Relaxed point defects in SrZrN2 (R-3m)

Each is one defect in a periodic cell, named by the atoms that it adds and removes. Nearby atoms may have rearranged, and its site needn't be the most stable one. Unless it was free, the lattice is the bulk crystal's, which may come from another functional.

N in place of one Sr atom (N33Sr15Zr16, charge +2, atomic moments summing to 0.7 μB), loosely relaxed in r2SCAN:
64
Lattice="6.7457 -3.8946 -5.917 0 7.7892 -5.917 6.7457 3.8946 5.917" pbc="T T T"
N 5.011 4.95 -9.955
N 8.512 4.941 -9.959
Zr 6.658 5.784 -8.893
Zr 9.969 5.794 -8.917
N 6.729 3.872 -7.767
Sr 6.728 1.919 -5.975
Sr 3.393 1.904 -5.898
Sr 5.042 4.869 -5.889
Sr 8.379 4.866 -5.9
N 13.05 7.083 -5.88
Sr 10.137 7.827 -5.848
N 13.394 6.36 -4.885
N 3.387 0.008 -4.165
N 11.825 2.839 -4.156
N 1.685 2.989 -4.203
N 10.105 5.861 -4.168
N 6.765 0.004 -4.135
N 10.155 -0.018 -4.061
N 5.068 2.924 -4.143
N 8.444 2.921 -4.147
N 3.364 5.896 -4.15
N 6.725 5.855 -4.132
N 8.385 8.767 -4.143
N 5.068 8.827 -4.022
Zr 3.402 -1.893 -2.958
Zr 8.426 0.935 -2.957
Zr 5.074 0.974 -2.964
Zr 11.811 1.084 -3.007
Zr 6.707 3.837 -2.958
Zr 3.341 3.856 -2.963
Zr 8.392 6.748 -2.958
Zr 5.076 6.785 -2.982
Zr 6.883 9.649 -2.999
Zr 10.078 3.888 -2.942
Zr 1.782 6.87 -2.917
Zr 11.659 6.888 -2.914
N 1.648 4.899 -1.854
N 11.851 4.914 -1.892
N 3.352 1.972 -1.773
N 6.739 1.959 -1.771
N 10.166 1.975 -1.769
N 5.055 4.879 -1.769
N 8.457 4.859 -1.789
N 10.138 7.748 -1.777
N 3.298 7.76 -1.766
N 6.771 7.781 -1.756
N 5.053 -0.952 -1.747
N 8.503 -0.936 -1.707
N 5.582 10.888 -1.01
Sr 8.451 8.797 -0.072
Sr 3.214 -0.012 -0.02
Sr 6.705 -0.007 -0.025
Sr 1.594 2.768 -0.004
Sr 11.875 2.775 0.013
Sr 5.042 2.888 0.049
Sr 8.439 2.908 -0.03
Sr 3.318 5.74 -0.004
Sr 6.776 5.791 -0.023
Sr 4.973 8.616 -0.001
N 6.723 3.872 1.855
Zr 8.435 4.77 2.972
Zr 6.778 7.642 2.997
N 8.517 2.922 4.042
N 6.76 5.958 4.042

N in place of one Sr atom (N33Sr15Zr16, charge -2, atomic moments summing to 0.7 μB), loosely relaxed in r2SCAN:
64
Lattice="6.7457 -3.8946 -5.917 0 7.7892 -5.917 6.7457 3.8946 5.917" pbc="T T T"
N 6.725 1.887 -9.963
N 8.615 4.81 -9.95
N 4.918 4.975 -9.987
Zr 5.148 2.755 -8.842
N 6.754 3.9 -7.715
Sr 5.038 4.856 -5.95
Sr 6.821 1.91 -5.911
Sr 3.372 1.961 -5.918
Sr 8.459 4.9 -5.933
Sr 1.587 5.055 -5.929
Sr 3.299 7.779 -5.926
Sr 6.789 7.768 -5.939
N 5.981 -3.011 -4.87
N 3.367 -0.003 -4.193
N 10.053 -0.04 -4.197
N 5.11 2.897 -4.175
N 8.48 2.944 -4.178
N 11.825 2.911 -4.206
N 1.727 2.997 -4.211
N 3.37 5.848 -4.153
N 6.723 5.821 -4.167
N 10.174 5.849 -4.155
N 5.098 8.732 -4.192
N 8.472 8.708 -4.183
N 6.754 -0.025 -4.14
Zr 6.755 -1.99 -3.026
Zr 8.487 0.888 -2.991
Zr 10.062 3.848 -3.01
Zr 3.315 3.882 -2.97
Zr 6.72 3.883 -2.974
Zr 5.106 6.798 -2.985
Zr 1.753 6.873 -2.989
Zr 8.493 6.867 -2.973
Zr 5.089 0.961 -2.949
N 8.492 -0.939 -1.776
N 3.352 1.927 -1.798
N 6.725 1.941 -1.782
N 10.144 1.943 -1.805
N 8.473 4.831 -1.792
N 5.111 4.863 -1.786
N 6.752 7.798 -1.793
N 10.047 7.809 -1.751
N 5.049 -0.93 -1.731
N 1.738 4.769 -1.747
N 11.843 4.91 -1.744
N 3.398 7.766 -1.72
Sr 11.829 2.914 -0.09
Sr 10.373 0.003 -0.038
Sr 1.522 2.637 -0.008
Sr 5.02 2.901 -0.026
Sr 8.438 2.873 -0.031
Sr 3.395 5.792 -0.026
Sr 6.787 5.854 -0.043
Sr 5.137 8.86 -0.022
N 6.753 3.883 1.712
Zr 3.401 1.946 2.947
Zr 6.705 1.962 2.945
Zr 5.152 4.877 2.943
Zr 6.798 7.753 2.908
Zr 10.078 1.969 2.968
Zr 8.441 4.8 2.959
N 5.084 2.88 4.001
N 8.473 2.939 4.029
N 6.734 5.868 3.972

N in place of one Zr atom (N33Sr16Zr15, charge +1), loosely relaxed in r2SCAN:
64
Lattice="6.7457 -3.8946 -5.917 0 7.7892 -5.917 6.7457 3.8946 5.917" pbc="T T T"
N 6.747 2.016 -10.076
N 5.072 4.839 -10.065
N 8.42 4.835 -10.066
Zr 5.099 2.956 -8.92
Zr 8.396 2.959 -8.919
Zr 6.745 5.786 -8.906
N 6.746 3.837 -7.663
Sr 6.744 1.753 -6.14
Sr 3.453 2.045 -5.856
Sr 10.036 2.041 -5.856
Sr 5.098 4.93 -5.931
Sr 8.395 4.927 -5.927
Sr 3.383 7.761 -5.899
Sr 10.11 7.76 -5.901
Sr 6.746 7.819 -5.831
N 3.4 0.062 -4.171
N 10.092 0.06 -4.17
N 6.746 6.005 -4.195
N 5.029 8.816 -4.15
N 6.744 -0.09 -4.142
N 1.675 2.931 -4.147
N 11.819 2.929 -4.147
N 5.583 3.027 -4.06
N 7.923 3.026 -4.065
N 6.752 3.42 -4.115
N 3.369 5.781 -4.144
N 10.123 5.782 -4.143
N 8.466 8.806 -4.148
Zr 1.766 0.972 -3.009
Zr 11.726 0.978 -3.01
Zr 3.449 9.657 -2.963
Zr 10.039 9.657 -2.963
Zr 5.096 6.75 -2.894
Zr 8.392 6.756 -2.894
Zr 5.112 0.793 -2.827
Zr 8.38 0.792 -2.828
Zr 3.293 4.059 -2.804
Zr 10.19 4.064 -2.8
N 5.086 -0.997 -1.755
N 8.407 -0.996 -1.754
N 3.426 1.943 -1.819
N 10.065 1.939 -1.818
N 1.694 4.867 -1.762
N 11.797 4.872 -1.767
N 6.744 7.716 -1.76
N 3.327 7.869 -1.761
N 10.166 7.871 -1.762
N 6.745 1.66 -1.723
N 4.749 5.058 -1.615
N 8.745 5.059 -1.612
Sr 5.095 2.958 -0.113
Sr 8.397 2.958 -0.112
Sr 6.743 5.753 -0.08
Sr 1.725 2.868 0.024
Sr 11.764 2.87 0.021
Sr 5.076 8.752 -0.002
Sr 8.416 8.751 -0.003
N 6.747 3.861 1.762
Zr 6.745 2.02 2.909
Zr 6.745 7.644 2.884
N 5.06 2.929 4.122
N 8.434 2.936 4.125
N 6.744 5.892 4.135
Sr 6.743 3.899 5.844

N in place of one Zr atom (N33Sr16Zr15, charge -1), loosely relaxed in r2SCAN:
64
Lattice="6.7457 -3.8946 -5.917 0 7.7892 -5.917 6.7457 3.8946 5.917" pbc="T T T"
Sr 6.728 3.899 -11.809
N 6.744 1.964 -10.073
N 8.44 4.843 -10.078
N 5.03 4.884 -10.079
Zr 8.385 2.977 -8.858
Zr 5.071 2.916 -8.849
N 6.754 3.859 -7.69
Sr 10.104 2.022 -5.967
Sr 5.126 4.857 -5.851
Sr 8.37 4.872 -5.856
Sr 3.376 7.761 -5.934
Sr 10.122 7.754 -5.936
Sr 6.735 1.995 -5.822
N 6.746 6.171 -4.274
N 3.339 0.021 -4.168
N 10.14 0.011 -4.173
N 4.834 2.765 -4.228
N 8.617 2.779 -4.203
N 1.611 2.909 -4.15
N 11.869 2.86 -4.158
N 3.419 5.796 -4.175
N 10.102 5.79 -4.169
N 5.021 8.849 -4.187
N 8.469 8.782 -4.169
N 6.757 0.025 -4.134
Zr 8.642 0.934 -3.101
Zr 4.833 0.977 -3.117
Zr 0.031 3.925 -2.982
Zr 3.429 3.942 -2.96
Zr 5.099 6.725 -2.988
Zr 8.33 6.797 -3.021
Zr 6.74 -1.835 -2.936
Zr 10.04 3.957 -2.949
Zr 3.413 9.644 -2.948
Zr 10.125 9.636 -2.942
N 6.893 3.091 -2.465
N 5.079 -0.976 -1.78
N 8.402 -0.946 -1.78
N 3.405 1.906 -1.757
N 10.125 1.884 -1.765
N 6.794 2.147 -1.765
N 1.645 4.862 -1.775
N 11.813 4.905 -1.781
N 6.76 7.74 -1.77
N 3.326 7.847 -1.775
N 10.173 7.856 -1.767
N 8.624 4.902 -1.694
N 4.842 4.983 -1.715
Sr 6.736 5.782 -0.106
Sr 10.077 5.928 -0.053
Sr 6.733 0.1 -0.021
Sr 1.686 2.923 -0.038
Sr 4.996 3.005 0.037
Sr 11.807 2.952 -0.039
Sr 5.065 8.731 0.008
Sr 8.433 8.76 -0.001
Sr 8.516 2.978 0.053
N 6.766 3.883 1.749
Zr 8.372 4.892 2.947
Zr 5.098 4.963 2.937
Zr 6.728 1.98 2.977
N 8.386 2.931 4.143
N 5.089 2.857 4.151
N 6.741 5.825 4.152

N in place of one Zr atom (N33Sr16Zr15, charge -3), loosely relaxed in r2SCAN:
64
Lattice="6.7457 -3.8946 -5.917 0 7.7892 -5.917 6.7457 3.8946 5.917" pbc="T T T"
N 6.747 1.969 -10.107
N 5.023 4.82 -10.095
N 8.468 4.817 -10.093
Zr 5.088 2.978 -8.901
Zr 8.403 2.982 -8.904
N 6.744 3.797 -7.718
Sr 6.746 1.702 -6.135
Sr 1.712 4.866 -5.908
Sr 11.78 4.865 -5.909
Sr 3.432 7.764 -5.901
Sr 6.747 7.822 -5.856
Sr 10.062 7.764 -5.902
Sr 3.465 2.054 -5.833
Sr 10.026 2.053 -5.834
Sr 5.209 4.827 -5.798
Sr 8.282 4.823 -5.796
N 6.746 3.349 -4.437
N 6.747 -0.164 -4.158
N 3.364 0.053 -4.152
N 10.127 0.052 -4.151
N 5.513 2.743 -4.211
N 7.982 2.744 -4.213
N 1.674 2.892 -4.172
N 11.818 2.889 -4.167
N 3.42 5.79 -4.153
N 10.069 5.791 -4.156
N 6.746 6.189 -4.109
N 5.036 8.849 -4.138
N 8.458 8.844 -4.133
Zr 1.769 0.993 -2.976
Zr 11.725 0.999 -2.977
Zr 6.746 -1.889 -2.916
Zr 5.136 0.953 -2.889
Zr 8.359 0.951 -2.888
Zr 5.132 6.786 -2.902
Zr 8.361 6.79 -2.904
Zr 3.401 9.689 -2.942
Zr 10.095 9.688 -2.943
Zr 3.358 4.071 -2.819
Zr 10.131 4.074 -2.821
N 5.102 -1.023 -1.753
N 8.389 -1.02 -1.756
N 3.423 1.935 -1.766
N 10.066 1.936 -1.768
N 1.716 4.839 -1.822
N 11.772 4.846 -1.826
N 6.745 1.682 -1.69
N 6.745 7.779 -1.694
N 3.294 7.879 -1.743
N 10.198 7.878 -1.742
N 4.799 5.034 -1.64
N 8.693 5.034 -1.638
Sr 5.101 2.984 -0.082
Sr 8.391 2.983 -0.083
Sr 6.747 5.79 -0.054
Sr 1.726 2.908 0.035
Sr 11.767 2.91 0.037
N 6.746 3.867 1.768
Zr 6.745 2.03 2.934
Zr 6.749 7.688 2.886
N 6.744 5.887 4.145
N 5.052 2.938 4.167
N 8.439 2.944 4.164
Sr 6.745 3.914 5.885

N in place of one Zr atom (N33Sr16Zr15, charge -5), loosely relaxed in r2SCAN:
64
Lattice="6.7457 -3.8946 -5.917 0 7.7892 -5.917 6.7457 3.8946 5.917" pbc="T T T"
N 6.748 1.971 -10.107
N 5.042 4.917 -10.124
N 8.442 4.897 -10.12
Zr 6.744 0.017 -8.884
Zr 8.419 2.925 -8.857
N 6.754 3.918 -7.708
Sr 5.046 -0.914 -5.943
Sr 11.771 4.847 -5.926
Sr 1.717 4.853 -5.932
Sr 5.104 4.855 -5.858
Sr 8.396 4.873 -5.873
Sr 6.734 7.709 -5.856
Sr 6.752 2.074 -5.77
N 4.769 2.901 -4.28
N 8.715 2.942 -4.328
N 3.349 0.029 -4.163
N 6.76 0.019 -4.174
N 10.17 0.028 -4.17
N 1.612 2.915 -4.168
N 11.871 2.911 -4.158
N 3.387 5.876 -4.196
N 10.112 5.882 -4.188
N 5.064 8.861 -4.169
N 8.417 8.856 -4.165
N 6.744 6.034 -4.146
Zr 3.405 -1.944 -2.965
Zr 6.749 -1.906 -2.953
Zr 11.769 0.983 -3
Zr 5.074 1.096 -2.988
Zr 8.38 1.051 -2.962
Zr 3.466 3.914 -2.998
Zr 9.984 3.895 -3.014
Zr 5.092 6.712 -2.962
Zr 8.378 6.719 -2.959
Zr 6.759 9.701 -3.003
Zr 11.79 6.804 -2.935
N 6.821 2.51 -2.411
N 5.044 -1.046 -1.788
N 8.434 -1.029 -1.797
N 3.429 2.002 -1.761
N 10.092 1.984 -1.764
N 1.626 4.941 -1.771
N 11.874 4.959 -1.765
N 3.318 7.856 -1.788
N 10.188 7.851 -1.778
N 4.859 5.035 -1.743
N 8.625 5.04 -1.739
N 6.749 7.83 -1.739
N 6.73 1.554 -1.45
Sr 5.134 2.973 -0.104
Sr 8.358 2.965 -0.118
Sr 6.74 5.804 -0.107
Sr 3.417 0.031 -0.026
Sr 10.067 0.028 -0.013
Sr 13.482 0.013 -0.012
Sr 1.703 2.967 -0.026
Sr 3.378 5.824 -0.02
Sr 10.108 5.829 -0.022
N 6.762 3.949 1.763
Zr 3.38 1.943 2.95
Zr 8.413 4.876 2.912
N 5.042 2.957 4.162
N 8.429 2.962 4.157
N 6.758 5.877 4.171

N in place of one Zr atom (N33Sr16Zr15, charge -2, atomic moments summing to 0.6 μB), loosely relaxed in r2SCAN:
64
Lattice="6.7457 -3.8946 -5.917 0 7.7892 -5.917 6.7457 3.8946 5.917" pbc="T T T"
N 6.746 1.993 -10.109
N 5.017 4.822 -10.091
N 8.475 4.82 -10.09
Zr 5.099 2.971 -8.904
Zr 8.395 2.978 -8.904
N 6.744 3.791 -7.716
Sr 6.745 1.687 -6.148
Sr 1.704 4.866 -5.908
Sr 11.788 4.866 -5.909
Sr 3.43 7.753 -5.9
Sr 10.063 7.753 -5.9
Sr 3.471 2.058 -5.836
Sr 10.02 2.056 -5.836
Sr 5.208 4.843 -5.799
Sr 8.284 4.839 -5.799
Sr 6.747 7.827 -5.849
N 6.747 3.362 -4.416
N 6.746 -0.16 -4.163
N 3.372 0.064 -4.162
N 10.119 0.061 -4.16
N 5.528 2.761 -4.201
N 7.968 2.761 -4.202
N 1.665 2.9 -4.166
N 11.83 2.895 -4.164
N 3.419 5.785 -4.152
N 10.07 5.784 -4.154
N 6.746 6.191 -4.106
N 5.03 8.846 -4.137
N 8.464 8.84 -4.132
Zr 1.786 0.982 -2.983
Zr 11.709 0.989 -2.983
Zr 6.745 -1.9 -2.922
Zr 5.134 0.937 -2.876
Zr 8.361 0.935 -2.875
Zr 5.134 6.797 -2.904
Zr 8.358 6.803 -2.905
Zr 3.402 9.673 -2.938
Zr 10.095 9.67 -2.938
Zr 3.36 4.075 -2.818
Zr 10.126 4.078 -2.819
N 5.112 -1.02 -1.759
N 8.379 -1.018 -1.761
N 3.428 1.931 -1.784
N 10.062 1.93 -1.783
N 1.721 4.849 -1.814
N 11.768 4.853 -1.818
N 6.744 1.68 -1.696
N 6.745 7.764 -1.691
N 3.295 7.886 -1.739
N 10.197 7.887 -1.738
N 4.787 5.041 -1.631
N 8.706 5.041 -1.629
Sr 5.099 2.983 -0.086
Sr 8.393 2.982 -0.084
Sr 6.746 5.769 -0.075
Sr 1.734 2.889 0.036
Sr 11.759 2.888 0.038
N 6.746 3.861 1.771
Zr 6.743 2.043 2.935
Zr 6.748 7.66 2.878
N 6.742 5.904 4.15
N 5.057 2.945 4.16
N 8.434 2.95 4.157
Sr 6.747 3.922 5.885

N in place of one Zr atom (N33Sr16Zr15, charge -4, atomic moments summing to 0.7 μB), loosely relaxed in r2SCAN:
64
Lattice="6.7457 -3.8946 -5.917 0 7.7892 -5.917 6.7457 3.8946 5.917" pbc="T T T"
N 6.743 1.969 -10.097
N 5.036 4.913 -10.115
N 8.434 4.89 -10.118
Zr 8.415 2.945 -8.862
Zr 3.397 5.805 -8.867
N 6.764 3.915 -7.707
Sr 5.121 4.85 -5.851
Sr 11.769 4.841 -5.929
Sr 1.703 4.859 -5.929
Sr 8.398 4.867 -5.869
Sr 6.737 7.735 -5.869
Sr 6.754 2.062 -5.792
N 4.789 2.821 -4.256
N 8.724 2.928 -4.31
N 3.368 0.045 -4.154
N 6.762 0.043 -4.161
N 10.167 0.029 -4.164
N 1.612 2.918 -4.167
N 11.876 2.909 -4.158
N 3.397 5.856 -4.2
N 10.118 5.879 -4.183
N 6.756 6.048 -4.166
N 5.062 8.854 -4.175
N 8.429 8.857 -4.161
Zr 4.951 1.052 -3.051
Zr 11.777 0.988 -3.001
Zr 8.412 1.052 -2.989
Zr 3.444 3.933 -2.982
Zr 10.004 3.895 -3.005
Zr 5.081 6.729 -2.972
Zr 8.365 6.707 -2.971
Zr 6.754 9.701 -2.985
Zr 6.754 -1.897 -2.95
Zr 11.795 6.799 -2.947
N 6.81 2.585 -2.381
N 5.053 -1.024 -1.781
N 8.431 -1.022 -1.807
N 3.42 1.982 -1.758
N 10.098 1.981 -1.767
N 1.646 4.923 -1.782
N 4.844 5.028 -1.765
N 11.872 4.955 -1.764
N 3.324 7.849 -1.796
N 10.196 7.863 -1.763
N 8.616 5.016 -1.732
N 6.747 7.822 -1.748
N 6.795 1.641 -1.464
Sr 5.121 2.98 -0.102
Sr 6.733 5.791 -0.119
Sr 3.403 0.022 -0.024
Sr 10.067 0.016 -0.016
Sr 13.472 0.006 -0.005
Sr 1.703 2.968 -0.021
Sr 8.426 2.977 -0.04
Sr 11.802 2.972 -0.038
Sr 3.383 5.831 -0.024
Sr 10.094 5.871 -0.045
N 6.761 3.946 1.757
Zr 3.38 1.94 2.949
Zr 8.371 4.885 2.931
Zr 6.745 7.804 2.94
N 5.041 2.95 4.155
N 8.414 2.958 4.155
N 6.763 5.864 4.172

Sr in place of one N atom (N31Sr17Zr16, charge +5), loosely relaxed in r2SCAN:
64
Lattice="6.7457 -3.8946 -5.917 0 7.7892 -5.917 6.7457 3.8946 5.917" pbc="T T T"
Sr 6.748 3.899 -11.755
N 6.749 2.06 -9.909
N 5.147 4.831 -9.924
N 8.349 4.829 -9.92
Sr 6.735 3.954 -8.055
Sr 6.749 1.882 -5.785
Sr 4.99 4.917 -5.757
Sr 8.509 4.915 -5.764
N 6.751 0.158 -4.249
N 3.478 5.778 -4.236
N 10.016 5.771 -4.239
N 3.38 -0.006 -4.091
N 10.125 -0.011 -4.091
N 1.669 2.936 -4.092
N 5.038 2.913 -4.148
N 8.46 2.909 -4.15
N 11.824 2.933 -4.094
N 6.748 5.867 -4.149
N 5.054 8.768 -4.096
N 8.448 8.766 -4.097
Zr 6.753 -1.457 -3.173
Zr 2.074 6.588 -3.154
Zr 11.422 6.582 -3.161
Zr 0.006 3.892 -2.952
Zr 3.399 -1.943 -2.95
Zr 10.104 -1.94 -2.948
Zr 4.989 1.086 -2.935
Zr 8.506 1.087 -2.935
Zr 3.414 3.802 -2.92
Zr 10.087 3.799 -2.924
Zr 6.753 3.917 -2.858
Zr 8.324 6.849 -2.927
Zr 5.17 6.854 -2.923
N 5.151 -0.999 -1.787
N 8.35 -0.992 -1.789
N 3.414 1.976 -1.77
N 6.751 1.976 -1.781
N 10.085 1.974 -1.771
N 1.731 4.945 -1.782
N 5.086 4.852 -1.776
N 8.41 4.857 -1.774
N 11.758 4.946 -1.785
N 3.34 7.722 -1.788
N 10.167 7.726 -1.789
N 6.749 7.757 -1.769
Sr 6.749 0.046 -0.01
Sr 10.1 0.049 -0.045
Sr 3.399 0.05 -0.044
Sr 1.741 2.928 -0.047
Sr 11.758 2.928 -0.049
Sr 3.415 5.83 -0.007
Sr 10.083 5.836 -0.006
Sr 5.088 8.73 -0.045
Sr 8.414 8.728 -0.046
Sr 5.088 2.939 0.058
Sr 8.416 2.939 0.06
Sr 6.749 5.824 0.056
N 6.751 3.9 1.839
Zr 6.752 1.99 2.97
Zr 8.405 4.849 2.976
Zr 5.094 4.851 2.976
N 5.045 2.92 4.184
N 8.451 2.922 4.185
N 6.751 5.873 4.19

Sr in place of one N atom (N31Sr17Zr16, charge +6, atomic moments summing to 0.7 μB), loosely relaxed in r2SCAN:
64
Lattice="6.7457 -3.8946 -5.917 0 7.7892 -5.917 6.7457 3.8946 5.917" pbc="T T T"
Sr 6.747 3.891 -11.791
N 6.749 2.057 -9.929
N 5.18 4.819 -9.899
N 8.307 4.816 -9.892
Zr 6.75 -0.002 -8.866
Sr 6.733 3.933 -8.025
Sr 6.751 1.882 -5.779
Sr 4.999 4.918 -5.76
Sr 8.5 4.916 -5.768
N 6.751 0.158 -4.233
N 3.479 5.77 -4.242
N 10.014 5.763 -4.246
N 3.372 -0.01 -4.084
N 10.133 -0.011 -4.086
N 1.672 2.929 -4.095
N 5.041 2.917 -4.149
N 8.46 2.914 -4.149
N 11.824 2.928 -4.093
N 6.748 5.876 -4.143
N 5.047 8.779 -4.097
N 8.453 8.776 -4.094
Zr 2.072 6.569 -3.157
Zr 11.423 6.559 -3.166
Zr 6.756 -1.451 -3.147
Zr 3.379 -1.929 -2.935
Zr 10.125 -1.925 -2.938
Zr 4.989 1.094 -2.925
Zr 8.508 1.091 -2.925
Zr 3.428 3.796 -2.921
Zr 10.071 3.792 -2.923
Zr 6.752 3.904 -2.868
Zr 5.162 6.846 -2.929
Zr 8.33 6.84 -2.932
N 5.141 -0.985 -1.785
N 8.36 -0.974 -1.785
N 3.411 1.977 -1.765
N 6.75 1.978 -1.78
N 10.088 1.974 -1.765
N 1.723 4.948 -1.785
N 5.083 4.86 -1.786
N 8.414 4.864 -1.783
N 11.772 4.949 -1.786
N 3.314 7.732 -1.804
N 10.196 7.735 -1.805
N 6.749 7.751 -1.784
Sr 11.765 2.936 -0.052
Sr 6.748 0.049 -0.004
Sr 3.396 0.056 -0.036
Sr 10.103 0.053 -0.037
Sr 1.735 2.934 -0.048
Sr 3.41 5.833 -0.007
Sr 10.091 5.836 -0.007
Sr 5.093 8.714 -0.038
Sr 8.407 8.713 -0.037
Sr 5.085 2.948 0.059
Sr 8.418 2.947 0.06
Sr 6.748 5.822 0.052
N 6.751 3.9 1.837
Zr 6.751 1.98 2.947
Zr 5.095 4.873 2.958
Zr 8.403 4.875 2.957
N 5.035 2.903 4.177
N 8.461 2.907 4.178
N 6.752 5.872 4.191

Sr in place of one Zr atom (N32Sr17Zr15, charge -2), loosely relaxed in r2SCAN:
64
Lattice="6.7457 -3.8946 -5.917 0 7.7892 -5.917 6.7457 3.8946 5.917" pbc="T T T"
N 6.748 1.955 -10.08
N 5.066 4.87 -10.082
N 8.427 4.857 -10.08
N 6.753 3.899 -7.68
Sr 6.747 1.949 -5.917
Sr 5.061 4.864 -5.925
Sr 8.432 4.867 -5.92
N 6.75 -0.017 -4.174
N 4.876 2.812 -4.193
N 8.62 2.819 -4.194
N 3.362 5.846 -4.169
N 10.137 5.863 -4.17
N 6.745 6.058 -4.187
N 3.336 -0.033 -4.146
N 10.147 -0.033 -4.148
N 1.647 2.907 -4.145
N 11.842 2.909 -4.145
N 5.053 8.805 -4.145
N 8.437 8.806 -4.146
Zr 6.739 -1.949 -2.96
Zr 1.691 0.971 -2.963
Zr 5.064 0.987 -2.957
Zr 8.424 0.971 -2.969
Zr 3.379 3.896 -2.963
Sr 6.747 3.893 -2.963
Zr 10.106 3.88 -2.956
Zr 1.688 6.813 -2.961
Zr 5.061 6.802 -2.963
Zr 8.432 6.798 -2.966
Zr 11.797 6.805 -2.964
Zr 6.747 9.727 -2.959
N 5.049 -1.021 -1.778
N 8.443 -1.01 -1.778
N 3.359 1.935 -1.753
N 10.132 1.947 -1.755
N 1.645 4.876 -1.776
N 11.846 4.887 -1.775
N 3.34 7.822 -1.774
N 6.744 7.814 -1.75
N 10.152 7.815 -1.775
N 6.74 1.73 -1.734
N 4.878 4.975 -1.73
N 8.613 4.977 -1.729
Sr 3.387 -0.002 -0.002
Sr 6.745 -0.004 -0.006
Sr 10.106 0.001 -0.005
Sr 1.694 2.927 -0.003
Sr 5.061 2.92 -0.004
Sr 8.428 2.918 -0.002
Sr 11.796 2.934 -0.002
Sr 3.371 5.838 -0.004
Sr 6.743 5.841 -0.008
Sr 10.118 5.837 -0.001
Sr 5.05 8.748 -0.004
Sr 8.439 8.747 -0.007
N 6.744 3.899 1.757
Zr 3.375 1.945 2.956
Zr 10.116 1.945 2.956
Zr 5.063 4.864 2.955
Zr 6.743 7.79 2.954
N 5.063 2.928 4.16
N 8.428 2.925 4.162
N 6.741 5.834 4.155
Sr 6.744 3.892 5.913

Zr in place of one N atom (N31Sr16Zr17, charge +5), loosely relaxed in r2SCAN:
64
Lattice="6.7457 -3.8946 -5.917 0 7.7892 -5.917 6.7457 3.8946 5.917" pbc="T T T"
N 6.747 1.971 -10.003
N 5.062 4.864 -10.045
N 8.436 4.863 -10.042
Zr 6.747 3.921 -9.574
Sr 5.05 -0.98 -5.878
Sr 8.447 -0.98 -5.874
Sr 6.752 1.934 -5.892
Sr 1.676 4.862 -5.88
Sr 5.057 4.876 -5.89
Sr 8.441 4.872 -5.889
Sr 11.822 4.863 -5.882
Sr 3.376 7.802 -5.874
Sr 10.124 7.8 -5.878
N 3.352 -0.011 -4.093
N 10.151 -0.015 -4.092
N 6.748 0.088 -4.149
N 1.655 2.9 -4.096
N 5.049 2.912 -4.147
N 8.452 2.911 -4.143
N 11.842 2.901 -4.096
N 3.453 5.799 -4.135
N 10.046 5.799 -4.138
N 6.75 5.872 -4.141
N 5.061 8.792 -4.095
N 8.44 8.789 -4.098
Zr 5.01 1.086 -2.915
Zr 8.485 1.08 -2.916
Zr 3.452 3.802 -2.907
Zr 10.049 3.807 -2.908
Zr 6.748 3.887 -2.912
Zr 5.179 6.806 -2.919
Zr 8.32 6.803 -2.919
Zr 6.75 -1.41 -2.796
Zr 11.362 6.549 -2.805
Zr 2.135 6.553 -2.804
N 3.396 1.958 -1.765
N 6.75 1.983 -1.778
N 10.1 1.958 -1.77
N 5.089 4.846 -1.781
N 8.407 4.847 -1.78
N 6.751 7.765 -1.759
N 5.075 -0.883 -1.72
N 8.42 -0.882 -1.717
N 1.778 4.836 -1.722
N 11.72 4.838 -1.72
N 3.441 7.737 -1.715
N 10.06 7.743 -1.717
Sr 5.075 2.929 0.019
Sr 8.427 2.929 0.019
Sr 6.749 5.821 0.008
Sr 6.749 0.085 0.086
Sr 3.441 5.811 0.079
Sr 10.056 5.813 0.079
N 6.751 3.892 1.803
Zr 6.754 1.938 2.911
Zr 5.051 4.88 2.901
Zr 8.45 4.877 2.902
Zr 3.453 1.989 2.984
Zr 10.044 1.989 2.98
Zr 6.751 7.689 2.981
N 5.032 2.889 4.132
N 8.468 2.89 4.138
N 6.75 5.888 4.14
Sr 6.747 3.899 5.479

Zr in place of one N atom (N31Sr16Zr17, charge +7), loosely relaxed in r2SCAN:
64
Lattice="6.7457 -3.8946 -5.917 0 7.7892 -5.917 6.7457 3.8946 5.917" pbc="T T T"
N 6.748 2.088 -9.971
N 5.182 4.791 -9.982
N 8.313 4.793 -9.971
Zr 6.743 3.896 -9.173
Sr 6.749 1.937 -5.861
Sr 5.049 4.875 -5.862
Sr 8.45 4.876 -5.865
N 6.752 0.161 -4.204
N 3.514 5.763 -4.204
N 9.98 5.759 -4.204
N 3.354 -0.02 -4.083
N 10.147 -0.021 -4.084
N 1.657 2.909 -4.085
N 5.038 2.905 -4.142
N 8.46 2.906 -4.144
N 11.843 2.908 -4.084
N 6.749 5.868 -4.147
N 5.056 8.79 -4.09
N 8.444 8.79 -4.088
Zr 6.754 -1.335 -2.946
Zr 4.988 1.105 -2.917
Zr 8.513 1.108 -2.916
Zr 3.459 3.773 -2.912
Zr 10.038 3.769 -2.914
Zr 6.748 3.898 -2.887
Zr 2.216 6.518 -2.946
Zr 11.279 6.511 -2.947
Zr 5.214 6.821 -2.921
Zr 8.281 6.818 -2.922
N 5.102 -0.933 -1.756
N 8.4 -0.924 -1.757
N 3.401 1.965 -1.76
N 6.749 1.976 -1.79
N 10.099 1.964 -1.759
N 5.084 4.849 -1.788
N 8.412 4.849 -1.788
N 1.747 4.885 -1.753
N 11.749 4.881 -1.754
N 3.401 7.731 -1.752
N 10.101 7.732 -1.752
N 6.749 7.756 -1.759
Sr 3.384 0.03 0.013
Sr 10.114 0.029 0.015
Sr 6.75 0.068 0.046
Sr 1.72 2.921 0.013
Sr 5.085 2.933 0.036
Sr 8.416 2.933 0.036
Sr 11.779 2.923 0.014
Sr 3.435 5.814 0.046
Sr 6.749 5.816 0.03
Sr 10.063 5.813 0.047
Sr 5.081 8.741 0.014
Sr 8.419 8.74 0.014
N 6.751 3.894 1.828
Zr 6.75 1.959 2.924
Zr 5.069 4.872 2.918
Zr 8.43 4.873 2.917
Zr 3.468 2.005 2.997
Zr 10.036 2.002 2.997
Zr 6.75 7.691 2.998
N 5.027 2.891 4.161
N 8.473 2.889 4.16
N 6.749 5.893 4.161
Sr 6.75 3.9 5.625
